Relaxed point defects in Hf2CN4 (P-3m1)

Each is one defect in a periodic cell, named by the atoms that it adds and removes. Nearby atoms may have rearranged, and its site needn't be the most stable one. Unless it was free, the lattice is the bulk crystal's, which may come from another functional.

Pd in place of one Hf atom (C9Hf17N36Pd, charge -2), loosely relaxed in r2SCAN:
63
Lattice="5.272 -3.0438 -8.0402 0 6.0876 -8.0402 5.272 3.0438 8.0402" pbc="T T T"
N 5.259 2.602 -14.917
N 3.502 4.05 -12.923
N 5.201 0.96 -12.829
Hf 3.585 4.109 -10.886
Hf 7.07 4.003 -10.792
Hf 5.213 0.984 -10.695
N 5.301 3.1 -9.34
C 5.345 3.158 -8.109
C 6.985 -0.025 -7.993
N 3.132 0.213 -6.875
N 5.393 3.203 -6.888
N 3.698 6.126 -6.887
N 7.139 0.071 -6.775
N 1.701 3.016 -6.762
N 8.77 2.952 -6.823
N 7.047 6.1 -6.805
Hf 5.279 5.076 -5.362
Hf 3.386 2.007 -5.325
Hf 7.041 2.078 -5.335
Hf 1.682 4.966 -5.33
Hf 8.802 5.135 -5.338
Pd 6.008 -0.59 -5.087
N 5.187 1.236 -4.891
N 3.505 4.052 -4.914
N 7.048 4.094 -4.864
N 1.896 6.915 -4.887
N 5.317 7.104 -4.869
N 1.664 0.988 -4.792
N 8.766 0.999 -4.822
N 5.388 -0.95 -3.191
N 7.024 2.062 -3.162
N 5.252 5.057 -3.201
N 3.418 2.04 -3.144
N 1.719 4.985 -3.147
N 8.773 5.109 -3.136
Hf 5.238 1.081 -2.758
Hf 1.694 0.991 -2.658
Hf 8.75 0.997 -2.677
Hf 3.501 4.053 -2.742
Hf 7.029 4.088 -2.709
Hf 5.293 7.087 -2.711
N 3.588 -0.011 -1.301
N 8.757 3.089 -1.255
N 7.115 0.052 -1.219
N 1.628 2.963 -1.17
N 5.207 3.03 -1.242
N 3.477 6.035 -1.241
N 6.845 5.98 -1.172
C 3.647 0.009 -0.069
C 7.084 0.034 0.006
C 5.195 3.054 -0.009
C 8.59 3.169 -0.031
C 3.487 6.014 -0.009
C 6.909 6.02 0.047
C 5.279 8.9 -0.032
N 5.187 3.078 1.216
Hf 3.561 2.006 2.708
Hf 7.101 2.015 2.704
Hf 5.217 5.043 2.752
N 3.539 2.006 4.88
N 7.047 2.004 4.907
N 5.221 5.047 4.926
N 5.3 2.999 6.785

Pd in place of one Hf atom (C9Hf17N36Pd), loosely relaxed in r2SCAN:
63
Lattice="5.272 -3.0438 -8.0402 0 6.0876 -8.0402 5.272 3.0438 8.0402" pbc="T T T"
N 5.273 3.06 -14.889
N 5.273 1.026 -12.94
N 3.695 4.155 -12.882
N 6.849 4.162 -12.874
Hf 5.27 1.027 -10.774
Hf 3.536 4.074 -10.691
Hf 7.008 4.077 -10.698
N 5.253 2.774 -9.203
C 5.267 2.851 -7.984
N 3.531 -0.004 -6.851
N 7.022 -0.001 -6.849
N 1.717 3.03 -6.844
N 5.278 2.95 -6.753
N 8.824 3.032 -6.84
N 3.425 6.143 -6.755
N 7.102 6.128 -6.759
Pd 5.273 -1.016 -5.835
Hf 5.273 5.073 -5.363
Hf 3.551 1.974 -5.333
Hf 7.003 1.978 -5.338
Hf 1.736 5.123 -5.334
Hf 8.813 5.118 -5.337
N 1.766 1.013 -4.907
N 8.781 1.013 -4.901
N 3.501 4.047 -4.909
N 7.041 4.05 -4.907
N 5.273 7.121 -4.911
N 5.279 0.809 -4.836
N 3.547 2.021 -3.208
N 7.004 2.024 -3.211
N 1.764 5.099 -3.207
N 5.274 5.071 -3.222
N 8.782 5.098 -3.211
Hf 3.52 4.067 -2.756
Hf 7.022 4.067 -2.758
Hf 5.271 7.094 -2.761
N 5.271 -1.017 -2.691
Hf 1.772 1.008 -2.74
Hf 5.275 0.987 -2.655
Hf 8.777 1.013 -2.733
N 1.76 3.045 -1.269
N 8.791 3.03 -1.272
N 5.27 3.068 -1.263
N 3.535 6.073 -1.261
N 7.012 6.078 -1.265
N 3.282 0.115 -1.166
N 7.26 0.136 -1.169
C 1.749 3.04 -0.046
C 8.804 3.031 -0.048
C 5.271 3.081 -0.029
C 3.547 6.072 -0.028
C 6.997 6.074 -0.031
C 3.345 0.091 0.054
C 7.19 0.092 0.05
N 5.271 3.086 1.199
Hf 3.458 2.028 2.703
Hf 7.092 2.028 2.704
Hf 5.275 5.073 2.657
N 3.499 2.009 4.827
N 7.051 2.007 4.826
N 5.28 5.069 4.84
N 5.262 3.037 6.771
C 5.268 3.058 7.994

Pd in place of one Hf atom (C9Hf17N36Pd, charge +2, atomic moments summing to 1.5 μB), loosely relaxed in r2SCAN:
63
Lattice="5.272 -3.0438 -8.0402 0 6.0876 -8.0402 5.272 3.0438 8.0402" pbc="T T T"
N 5.292 3.046 -14.863
N 5.271 1.017 -12.926
N 3.698 4.155 -12.864
N 6.849 4.164 -12.846
Hf 5.27 1.028 -10.763
Hf 3.493 4.046 -10.671
Hf 7.043 4.055 -10.678
N 5.257 2.997 -9.243
C 5.267 2.951 -8.013
N 3.52 -0.001 -6.824
N 7.041 -0.01 -6.822
N 5.278 2.913 -6.783
N 1.723 2.995 -6.838
N 8.84 3.018 -6.84
N 3.423 6.143 -6.774
N 7.16 6.158 -6.789
Pd 5.276 -1.02 -5.796
Hf 3.532 1.976 -5.355
Hf 7.015 1.977 -5.351
Hf 5.268 5.073 -5.354
Hf 8.822 5.11 -5.351
Hf 1.726 5.115 -5.34
N 1.757 1.012 -4.887
N 8.789 1.016 -4.886
N 3.496 4.048 -4.916
N 7.042 4.052 -4.918
N 5.274 7.123 -4.917
N 5.277 0.814 -4.833
N 3.541 2.023 -3.206
N 7.008 2.027 -3.204
N 1.767 5.093 -3.197
N 5.273 5.072 -3.227
N 8.777 5.091 -3.203
N 5.264 -1.014 -2.922
Hf 1.769 1.011 -2.726
Hf 8.78 1.016 -2.725
Hf 3.521 4.064 -2.738
Hf 7.019 4.064 -2.746
Hf 5.269 7.094 -2.741
Hf 5.273 1.036 -2.645
N 5.255 3.078 -1.263
N 3.527 6.08 -1.262
N 7.003 6.085 -1.261
N 3.444 0.032 -1.196
N 7.047 0.019 -1.207
N 1.742 3.045 -1.244
N 8.795 3.028 -1.247
C 0.001 0.018 -0.021
C 3.43 0.046 0.034
C 7.106 0.047 0.023
C 1.748 3.034 -0.02
C 8.801 3.031 -0.022
C 5.276 3.086 -0.028
C 3.551 6.069 -0.027
C 6.997 6.06 -0.026
N 5.295 3.088 1.199
Hf 3.466 2.037 2.698
Hf 7.084 2.039 2.687
Hf 5.277 5.073 2.654
N 3.505 2.013 4.842
N 7.046 2.009 4.836
N 5.28 5.072 4.863
N 5.252 3.058 6.795

Pd in place of one Hf atom (C9Hf17N36Pd, charge -4), loosely relaxed in r2SCAN:
63
Lattice="5.272 -3.0438 -8.0402 0 6.0876 -8.0402 5.272 3.0438 8.0402" pbc="T T T"
N 5.248 2.612 -14.991
N 3.403 4.001 -12.99
N 7.113 3.997 -12.981
N 5.259 0.984 -12.901
Hf 3.505 4.079 -10.884
Hf 7.032 4.058 -10.891
Hf 5.26 0.993 -10.726
N 5.282 5.073 -10.423
N 5.24 2.539 -9.131
C 5.263 2.852 -7.965
N 3.123 0.217 -6.95
N 7.396 0.226 -6.952
N 8.778 3.047 -6.854
N 1.753 3.056 -6.857
N 5.284 3.17 -6.772
N 3.592 6.05 -6.777
N 6.906 6.02 -6.772
Hf 3.489 2.007 -5.359
Hf 7.034 2.02 -5.364
Hf 1.725 5.073 -5.363
Hf 5.267 5.072 -5.389
Hf 8.797 5.079 -5.359
N 1.703 1.043 -4.86
N 8.805 1.037 -4.855
N 5.264 1.145 -4.946
N 3.486 4.05 -4.893
N 7.041 4.053 -4.881
N 5.254 7.12 -4.89
Pd 5.244 -0.988 -4.745
N 3.49 2.026 -3.194
N 7.041 2.034 -3.191
N 1.737 5.058 -3.19
N 5.267 5.071 -3.211
N 8.794 5.075 -3.191
Hf 5.264 1.022 -2.843
Hf 3.493 4.052 -2.762
Hf 7.039 4.062 -2.763
Hf 5.265 7.121 -2.765
Hf 1.722 1.031 -2.687
Hf 8.8 1.033 -2.683
N 1.758 3.038 -1.323
N 5.257 3.061 -1.267
N 8.771 3.063 -1.322
N 3.521 6.085 -1.271
N 6.994 6.083 -1.274
N 3.079 0.203 -1.114
N 7.472 0.281 -1.083
C 1.931 3.148 -0.102
C 8.591 3.158 -0.102
C 5.262 8.92 -0.102
C 5.257 3.054 -0.037
C 3.511 6.088 -0.041
C 7.011 6.093 -0.044
C 3.333 0.086 0.063
C 7.19 0.105 0.078
N 5.259 3.051 1.19
Hf 3.486 2.053 2.677
Hf 7.03 2.055 2.681
Hf 5.254 5.079 2.711
N 3.515 2.053 4.849
N 7.012 2.052 4.837
N 5.261 5.076 4.864
N 5.277 3.032 6.717

Pd in place of one Hf atom (C9Hf17N36Pd, charge -3, atomic moments summing to 0.9 μB), loosely relaxed in r2SCAN:
63
Lattice="5.272 -3.0438 -8.0402 0 6.0876 -8.0402 5.272 3.0438 8.0402" pbc="T T T"
N 5.269 2.605 -14.936
N 7.004 4.062 -12.911
N 5.33 0.959 -12.845
Hf 6.987 4.087 -10.86
Hf 3.466 4.021 -10.836
Hf 5.311 0.986 -10.698
N 5.251 2.907 -9.295
C 5.228 3.073 -8.08
N 3.224 0.163 -6.872
N 7.409 0.222 -6.896
N 5.202 3.234 -6.866
N 6.822 6.08 -6.864
N 1.768 2.981 -6.849
N 8.831 3.017 -6.795
N 3.479 6.112 -6.768
Hf 5.258 5.077 -5.369
Hf 3.486 2.032 -5.347
Hf 7.142 2.033 -5.338
Hf 8.844 4.979 -5.332
Hf 1.735 5.131 -5.333
Pd 4.643 -0.649 -5.043
N 5.343 1.271 -4.919
N 3.484 4.074 -4.88
N 7.032 4.062 -4.917
N 8.61 6.919 -4.915
N 5.229 7.112 -4.881
N 1.737 1.019 -4.818
N 8.856 0.986 -4.806
N 3.505 2.049 -3.169
N 7.121 2.043 -3.174
N 8.831 5.004 -3.171
N 1.767 5.093 -3.15
N 5.291 5.056 -3.202
N 5.204 -0.969 -2.915
Hf 5.301 1.086 -2.811
Hf 7.06 4.052 -2.756
Hf 1.761 1.006 -2.675
Hf 8.83 0.999 -2.659
Hf 3.508 4.073 -2.734
Hf 5.252 7.096 -2.737
N 7.147 0.099 -1.252
N 5.314 3.013 -1.264
N 8.841 3.022 -1.252
N 1.774 3.063 -1.271
N 7.067 6.052 -1.266
N 3.256 0.073 -1.168
N 3.628 6.02 -1.208
C 5.265 8.902 -0.05
C 6.983 0.043 -0.037
C 3.362 0.054 0.044
C 5.32 3.04 -0.031
C 8.677 3.111 -0.036
C 1.946 3.159 -0.049
C 3.595 6.04 0.015
C 7.054 6.039 -0.033
N 5.326 3.07 1.193
Hf 3.44 2.012 2.705
Hf 7.007 2.037 2.691
Hf 5.303 5.049 2.736
N 3.5 2.015 4.889
N 6.994 2.022 4.856
N 5.295 5.059 4.905
N 5.26 3.004 6.767

Pd in place of one Hf atom (C9Hf17N36Pd, charge -1, atomic moments summing to 0.8 μB), loosely relaxed in r2SCAN:
63
Lattice="5.272 -3.0438 -8.0402 0 6.0876 -8.0402 5.272 3.0438 8.0402" pbc="T T T"
N 5.27 2.596 -14.93
N 7.129 3.874 -12.919
N 3.661 4.146 -12.906
N 5.203 0.94 -12.841
Hf 7.084 3.97 -10.778
Hf 3.598 4.112 -10.786
Hf 5.212 0.974 -10.702
N 5.291 3.113 -9.325
C 5.345 3.156 -8.092
C 6.935 -0.052 -7.99
N 3.136 0.222 -6.886
N 5.4 3.19 -6.872
N 3.692 6.138 -6.869
N 7.063 0.031 -6.767
N 8.773 2.935 -6.825
N 1.711 3.019 -6.773
N 7.134 6.152 -6.783
Hf 5.294 5.083 -5.359
Hf 3.389 2.029 -5.331
Hf 7.012 2.074 -5.339
Hf 1.692 4.96 -5.333
Hf 8.844 5.141 -5.331
Pd 5.801 -0.704 -5.133
N 5.169 1.209 -4.881
N 3.517 4.064 -4.905
N 7.073 4.106 -4.88
N 5.326 7.123 -4.881
N 1.659 0.998 -4.8
N 8.718 0.977 -4.83
N 5.396 -0.946 -3.16
N 7.012 2.065 -3.168
N 5.272 5.068 -3.205
N 8.79 5.14 -3.164
N 3.406 2.048 -3.147
N 1.722 4.961 -3.147
Hf 1.687 0.988 -2.659
Hf 8.734 0.987 -2.688
Hf 5.227 1.109 -2.735
Hf 3.513 4.06 -2.732
Hf 7.047 4.099 -2.72
Hf 5.307 7.098 -2.72
N 3.591 -0.028 -1.282
N 8.745 3.119 -1.271
N 7.108 0.055 -1.201
N 1.593 2.942 -1.17
N 5.191 3.033 -1.243
N 3.47 6.022 -1.243
N 6.906 6.013 -1.188
C 3.644 0.008 -0.049
C 7.125 0.062 0.026
C 5.181 3.064 -0.01
C 8.584 3.188 -0.044
C 3.486 5.999 -0.01
C 6.944 6.037 0.035
C 5.292 8.88 -0.047
N 5.173 3.092 1.216
Hf 3.536 1.987 2.703
Hf 7.118 2.045 2.707
Hf 5.189 5.023 2.733
N 3.528 1.988 4.873
N 7.085 1.992 4.876
N 5.204 5.033 4.909
N 5.316 2.968 6.766

Pd in place of one Hf atom (C9Hf17N36Pd, charge +1, atomic moments summing to 0.7 μB), loosely relaxed in r2SCAN:
63
Lattice="5.272 -3.0438 -8.0402 0 6.0876 -8.0402 5.272 3.0438 8.0402" pbc="T T T"
N 5.278 3.053 -14.877
N 5.271 1.021 -12.931
N 3.703 4.16 -12.87
N 6.849 4.163 -12.871
Hf 5.271 1.024 -10.782
Hf 3.497 4.043 -10.686
Hf 7.044 4.051 -10.697
N 5.265 2.983 -9.244
C 5.268 2.947 -8.014
N 3.526 0.001 -6.838
N 7.03 0.001 -6.837
N 5.27 2.918 -6.784
N 1.717 3.024 -6.837
N 8.822 3.034 -6.838
N 3.415 6.141 -6.784
N 7.155 6.159 -6.79
Pd 5.275 -1.015 -5.833
Hf 3.538 1.977 -5.347
Hf 7.014 1.982 -5.347
Hf 1.727 5.112 -5.346
Hf 5.266 5.077 -5.343
Hf 8.818 5.108 -5.346
N 1.765 1.011 -4.892
N 8.784 1.015 -4.891
N 3.501 4.049 -4.913
N 7.034 4.056 -4.917
N 5.273 7.122 -4.915
N 5.279 0.809 -4.834
N 3.548 2.025 -3.209
N 7.007 2.029 -3.208
N 1.767 5.094 -3.208
N 5.27 5.074 -3.214
N 8.777 5.09 -3.206
N 5.268 -1.019 -2.927
Hf 1.773 1.012 -2.743
Hf 5.277 1.031 -2.655
Hf 8.78 1.018 -2.742
Hf 3.518 4.064 -2.743
Hf 7.019 4.066 -2.747
Hf 5.27 7.097 -2.746
N 1.753 3.047 -1.258
N 8.795 3.024 -1.259
N 5.271 3.067 -1.26
N 3.527 6.078 -1.259
N 7.013 6.077 -1.259
N 3.458 0.029 -1.204
N 7.057 0.02 -1.209
C 3.434 0.043 0.025
C 7.109 0.048 0.021
C 1.749 3.041 -0.034
C 8.804 3.03 -0.034
C 5.274 3.082 -0.026
C 3.542 6.076 -0.025
C 6.998 6.071 -0.025
N 5.277 3.091 1.202
Hf 3.464 2.039 2.693
Hf 7.087 2.037 2.693
Hf 5.278 5.073 2.66
N 3.501 2.012 4.83
N 7.049 2.007 4.831
N 5.282 5.068 4.848
N 5.253 3.044 6.782
C 5.266 3.058 8.006

B in place of one N atom (BC9Hf18N35, charge -2), loosely relaxed in r2SCAN:
63
Lattice="5.272 -3.0438 -8.0402 0 6.0876 -8.0402 5.272 3.0438 8.0402" pbc="T T T"
B 5.273 3.046 -14.889
N 5.276 0.991 -12.884
N 3.494 4.07 -12.887
N 7.05 4.065 -12.88
Hf 5.272 1.02 -10.748
Hf 3.515 4.059 -10.746
Hf 7.023 4.055 -10.747
N 5.276 3.036 -9.254
C 1.766 3.025 -8.03
C 5.278 3.038 -8.026
C 3.532 6.09 -8.028
N 3.463 0.049 -6.8
N 7.089 0.045 -6.8
N 1.774 2.98 -6.802
N 5.279 3.042 -6.797
N 8.778 2.977 -6.8
N 3.582 6.112 -6.8
N 6.962 6.112 -6.799
Hf 5.275 -1.083 -5.384
Hf 1.709 5.099 -5.39
Hf 8.845 5.1 -5.386
Hf 3.512 2.021 -5.313
Hf 7.038 2.023 -5.313
Hf 5.277 5.08 -5.313
N 5.273 1.009 -4.878
N 3.516 4.059 -4.878
N 7.033 4.06 -4.878
N 1.744 1.009 -4.849
N 8.797 1.008 -4.845
N 5.268 7.12 -4.847
N 5.272 -1.028 -3.152
N 3.509 2.022 -3.153
N 7.034 2.025 -3.155
N 1.753 5.072 -3.154
N 5.274 5.082 -3.154
N 8.798 5.077 -3.155
Hf 1.709 0.991 -2.679
Hf 5.269 1.009 -2.73
Hf 8.826 0.993 -2.677
Hf 3.511 4.061 -2.731
Hf 7.033 4.064 -2.731
Hf 5.269 7.158 -2.68
N 3.501 -0.021 -1.216
N 7.034 -0.006 -1.216
N 1.736 3.03 -1.216
N 5.269 3.039 -1.221
N 8.793 3.038 -1.217
N 3.511 6.096 -1.217
N 7.039 6.097 -1.219
C 7.006 0.009 0.013
C 5.269 3.045 0.007
C 1.772 3.05 0.013
C 8.769 3.057 0.012
C 3.513 6.066 0.012
N 5.269 3.052 1.237
Hf 3.514 2.028 2.719
Hf 7.032 2.026 2.718
Hf 5.272 5.069 2.718
N 3.491 2.018 4.859
N 7.051 2.016 4.854
N 5.269 5.095 4.858
N 5.286 3.033 6.581
C 5.275 3.039 7.863

B in place of one N atom (BC9Hf18N35), loosely relaxed in r2SCAN:
63
Lattice="5.272 -3.0438 -8.0402 0 6.0876 -8.0402 5.272 3.0438 8.0402" pbc="T T T"
B 5.907 3.406 -14.842
N 5.234 0.948 -12.852
N 3.456 4.06 -12.854
Hf 5.257 0.996 -10.719
Hf 3.499 4.062 -10.723
Hf 6.963 4.023 -10.449
N 5.256 3.039 -9.183
C 7.071 0.205 -8.111
C 3.729 6.036 -8.115
C 3.503 0.029 -7.985
C 1.767 3.014 -7.988
C 5.254 3.036 -7.952
C 8.767 3.044 -7.961
C 7.037 6.067 -7.958
N 7.157 0.342 -6.906
N 3.897 6.064 -6.911
N 1.764 2.988 -6.753
N 3.476 0.034 -6.749
N 5.26 3.037 -6.729
N 8.803 3.052 -6.737
N 7.068 6.108 -6.735
Hf 5.128 -0.977 -5.36
Hf 1.711 4.909 -5.36
Hf 3.503 2.02 -5.292
Hf 7.036 2.021 -5.295
Hf 5.276 5.073 -5.293
Hf 8.796 5.072 -5.289
N 8.767 0.942 -4.829
N 1.737 1.005 -4.807
N 5.268 1.036 -4.834
N 3.526 4.053 -4.84
N 7.03 4.059 -4.816
N 5.214 7.119 -4.826
N 5.356 -1.098 -3.221
N 1.72 5.176 -3.214
N 3.503 2.025 -3.135
N 7.038 2.007 -3.102
N 5.26 5.084 -3.106
N 8.785 5.073 -3.119
Hf 8.756 0.918 -2.695
Hf 1.729 1.002 -2.664
Hf 5.265 0.986 -2.705
Hf 3.48 4.075 -2.71
Hf 7.019 4.056 -2.659
Hf 5.177 7.126 -2.69
N 3.576 -0.056 -1.305
N 1.739 3.112 -1.301
N 5.254 3.031 -1.19
N 8.782 3.085 -1.169
N 3.441 6.08 -1.152
N 7.047 6.059 -1.173
N 6.997 -0.077 -1.148
C 0.308 0.168 -0.131
C 5.243 3.031 0.036
N 5.23 3.028 1.27
N 1.581 0.901 2.334
Hf 3.465 1.983 2.598
Hf 6.976 2.024 2.76
Hf 5.238 5.013 2.761
N 3.29 1.893 4.758
N 6.985 2.006 4.921
N 5.225 5.034 4.923
N 5.091 2.922 6.784

B in place of one N atom (BC9Hf18N35, charge +2), loosely relaxed in r2SCAN:
63
Lattice="5.272 -3.0438 -8.0402 0 6.0876 -8.0402 5.272 3.0438 8.0402" pbc="T T T"
N 6.728 3.879 -13.792
N 5.234 1.005 -12.943
N 3.492 4.034 -12.939
Hf 5.263 1.012 -10.738
Hf 3.511 4.063 -10.744
Hf 6.964 4.026 -10.444
N 5.236 3.026 -9.223
C 7.059 0.19 -8.087
C 3.699 6.022 -8.092
C 3.516 0.036 -8.005
C 1.785 3.025 -8.009
C 5.237 3.023 -7.989
C 8.743 3.051 -7.971
C 7.017 6.045 -7.97
N 7.117 0.267 -6.867
N 3.799 6.041 -6.873
N 3.503 0.054 -6.766
N 1.792 3.01 -6.771
N 5.252 3.029 -6.766
N 8.76 3.061 -6.745
N 7.045 6.063 -6.745
Hf 5.116 -0.884 -5.368
Hf 1.792 4.867 -5.359
Hf 3.521 2.027 -5.33
Hf 7.04 2.019 -5.319
Hf 5.272 5.078 -5.316
Hf 8.689 5.015 -5.238
N 8.793 0.954 -4.854
N 5.225 7.135 -4.853
N 1.756 1.016 -4.843
N 5.273 1.066 -4.825
N 3.556 4.036 -4.826
N 6.976 4.029 -4.794
N 5.361 -1.092 -3.256
N 1.733 5.175 -3.251
N 3.536 2.043 -3.137
N 7.039 2.004 -3.119
N 5.259 5.089 -3.12
N 8.768 5.063 -3.138
Hf 8.738 0.943 -2.729
Hf 1.802 1.038 -2.738
Hf 5.279 0.987 -2.685
Hf 3.493 4.085 -2.683
Hf 5.178 7.096 -2.728
Hf 7.002 4.044 -2.625
N 3.592 -0.062 -1.283
N 1.744 3.14 -1.278
N 6.988 -0.075 -1.161
N 5.282 3.043 -1.193
N 8.782 3.073 -1.187
N 3.441 6.091 -1.163
N 7.049 6.065 -1.192
C 0.179 0.094 -0.097
C 5.265 3.036 0.033
B 0.839 0.505 1.091
N 5.247 3.029 1.268
Hf 3.502 2.013 2.601
Hf 6.994 2.03 2.726
Hf 5.256 5.034 2.72
N 3.283 1.893 4.719
N 6.987 2.021 4.91
N 5.251 5.037 4.912
N 4.952 2.863 6.861

B in place of one N atom (BC9Hf18N35, charge +4), loosely relaxed in r2SCAN:
63
Lattice="5.272 -3.0438 -8.0402 0 6.0876 -8.0402 5.272 3.0438 8.0402" pbc="T T T"
N 5.285 2.962 -14.926
N 5.273 1.026 -12.886
N 3.956 4.314 -12.719
N 6.584 4.319 -12.704
Hf 5.27 1.022 -10.766
Hf 3.486 4.047 -10.572
Hf 7.05 4.044 -10.571
N 5.287 3.189 -9.181
C 5.275 2.941 -7.969
C 1.753 3.042 -8
C 8.793 3.039 -8.008
N 3.447 0.045 -6.885
N 7.1 0.026 -6.888
N 5.263 2.689 -6.761
N 1.715 3.023 -6.772
N 8.82 3.029 -6.78
N 3.212 6.253 -6.757
N 7.334 6.268 -6.763
Hf 5.262 -1.018 -6.219
Hf 3.538 1.967 -5.292
Hf 7.017 1.965 -5.294
Hf 1.718 5.111 -5.292
Hf 8.832 5.11 -5.294
Hf 5.275 5.071 -5.244
N 8.779 1.005 -4.853
N 3.493 4.048 -4.886
N 7.052 4.045 -4.892
N 5.268 7.129 -4.889
N 1.772 1.008 -4.847
N 5.275 0.508 -4.676
B 5.273 -1.011 -4.034
N 3.57 2.009 -3.171
N 6.976 2.01 -3.17
N 1.769 5.127 -3.171
N 5.274 5.073 -3.158
N 8.778 5.13 -3.169
Hf 1.763 1.012 -2.729
Hf 8.779 1.011 -2.729
Hf 3.519 4.063 -2.699
Hf 7.024 4.063 -2.701
Hf 5.27 7.096 -2.699
Hf 5.27 1.05 -2.529
N 1.8 3.068 -1.306
N 8.749 3.066 -1.303
N 5.273 3.013 -1.201
N 3.49 6.096 -1.205
N 7.064 6.106 -1.196
N 3.643 -0.065 -1.138
N 6.921 -0.07 -1.146
C 1.842 3.085 -0.089
C 8.706 3.094 -0.086
C 5.279 9.034 -0.087
C 5.281 3.051 0.036
C 3.428 0.051 0.074
C 7.124 0.054 0.068
N 5.291 3.088 1.264
Hf 7.089 2.041 2.747
Hf 5.278 5.069 2.665
Hf 3.452 2.04 2.752
N 3.472 1.987 4.87
N 7.072 1.992 4.87
N 5.274 5.069 4.867
N 5.273 2.997 6.737

B in place of one N atom (BC9Hf18N35, charge -1, atomic moments summing to 0.6 μB), relaxed in r2SCAN:
63
Lattice="5.272 -3.0438 -8.0402 0 6.0876 -8.0402 5.272 3.0438 8.0402" pbc="T T T"
B 5.364 3.042 -14.901
N 5.271 0.992 -12.886
N 3.488 4.067 -12.877
N 7.039 4.057 -12.904
Hf 5.271 1.013 -10.74
Hf 3.502 4.063 -10.733
Hf 7.019 4.053 -10.745
N 5.269 3.037 -9.259
C 5.278 3.04 -8.031
N 3.473 0.028 -6.803
N 7.067 0.02 -6.814
N 1.775 2.982 -6.804
N 5.288 3.043 -6.801
N 8.797 3.027 -6.81
N 3.579 6.105 -6.813
N 7.005 6.111 -6.807
Hf 1.732 5.07 -5.355
Hf 5.26 -1.057 -5.341
Hf 3.513 2.02 -5.339
Hf 7.028 2.026 -5.329
Hf 5.275 5.072 -5.334
Hf 8.818 5.09 -5.33
N 1.75 1.01 -4.863
N 5.269 1.009 -4.878
N 8.786 1.013 -4.878
N 3.524 4.051 -4.876
N 7.035 4.064 -4.874
N 5.267 7.109 -4.868
N 5.265 -1.027 -3.157
N 3.509 2.02 -3.169
N 7.019 2.033 -3.171
N 1.755 5.068 -3.152
N 5.272 5.076 -3.168
N 8.791 5.075 -3.155
Hf 1.735 1.009 -2.72
Hf 5.269 1.009 -2.72
Hf 8.794 1.006 -2.717
Hf 3.511 4.059 -2.724
Hf 7.027 4.063 -2.715
Hf 5.26 7.129 -2.718
N 3.492 -0.017 -1.229
N 7.025 -0.009 -1.226
N 1.734 3.016 -1.232
N 5.262 3.04 -1.235
N 8.787 3.032 -1.222
N 3.513 6.107 -1.23
N 7.029 6.098 -1.222
C 3.529 -0.001 0
C 7.021 0.008 0.004
C 1.763 3.036 -0.002
C 5.268 3.045 -0.005
C 8.77 3.044 0.008
C 3.522 6.092 0
C 7.034 6.069 0.007
N 5.274 3.049 1.224
Hf 3.51 2.025 2.694
Hf 7.027 2.026 2.706
Hf 5.273 5.068 2.701
N 3.484 2.017 4.843
N 7.032 2.025 4.862
N 5.267 5.083 4.854
N 5.177 3.037 6.594
C 5.277 3.048 7.834

B in place of one N atom (BC9Hf18N35, charge +1, atomic moments summing to 0.6 μB), loosely relaxed in r2SCAN:
63
Lattice="5.272 -3.0438 -8.0402 0 6.0876 -8.0402 5.272 3.0438 8.0402" pbc="T T T"
N 5.233 1.001 -12.927
N 3.494 4.03 -12.925
Hf 5.258 1.016 -10.741
Hf 3.514 4.062 -10.745
Hf 6.969 4.026 -10.443
N 5.236 3.028 -9.218
C 7.056 0.211 -8.101
C 3.721 6.017 -8.105
C 3.508 0.031 -8.002
C 1.772 3.018 -8.002
C 5.235 3.025 -7.984
C 8.737 3.049 -7.965
C 7.016 6.041 -7.963
N 7.125 0.308 -6.886
N 3.848 6.043 -6.892
N 3.49 0.046 -6.764
N 1.777 2.998 -6.764
N 5.245 3.03 -6.761
N 8.759 3.062 -6.739
N 7.047 6.065 -6.738
N 1.525 6.962 -5.714
Hf 5.13 -0.919 -5.382
Hf 1.764 4.895 -5.378
Hf 3.504 2.014 -5.316
Hf 7.034 2.014 -5.307
Hf 8.708 5.021 -5.264
Hf 5.26 5.076 -5.303
N 1.735 1.005 -4.834
N 5.266 1.048 -4.828
N 8.781 0.952 -4.846
N 3.533 4.036 -4.833
N 6.98 4.034 -4.801
N 5.227 7.128 -4.841
N 5.363 -1.095 -3.25
N 1.727 5.177 -3.246
N 3.501 2.027 -3.134
N 7.03 1.997 -3.108
N 5.248 5.086 -3.11
N 8.759 5.062 -3.141
Hf 8.757 0.938 -2.709
Hf 1.751 1.009 -2.704
Hf 5.261 0.979 -2.696
Hf 3.477 4.079 -2.695
Hf 5.185 7.117 -2.705
Hf 6.998 4.043 -2.639
N 3.599 -0.074 -1.296
N 1.735 3.149 -1.292
N 6.98 -0.082 -1.154
N 5.271 3.039 -1.197
N 8.777 3.073 -1.185
N 3.43 6.082 -1.156
N 7.039 6.06 -1.185
C 0.282 0.159 -0.135
C 5.253 3.032 0.029
B 0.852 0.493 1.1
N 5.235 3.024 1.263
Hf 3.49 2 2.6
Hf 7 2.02 2.73
Hf 5.244 5.035 2.726
N 3.293 1.898 4.738
N 7.004 2.003 4.892
N 5.243 5.059 4.894
N 5.043 2.908 6.796
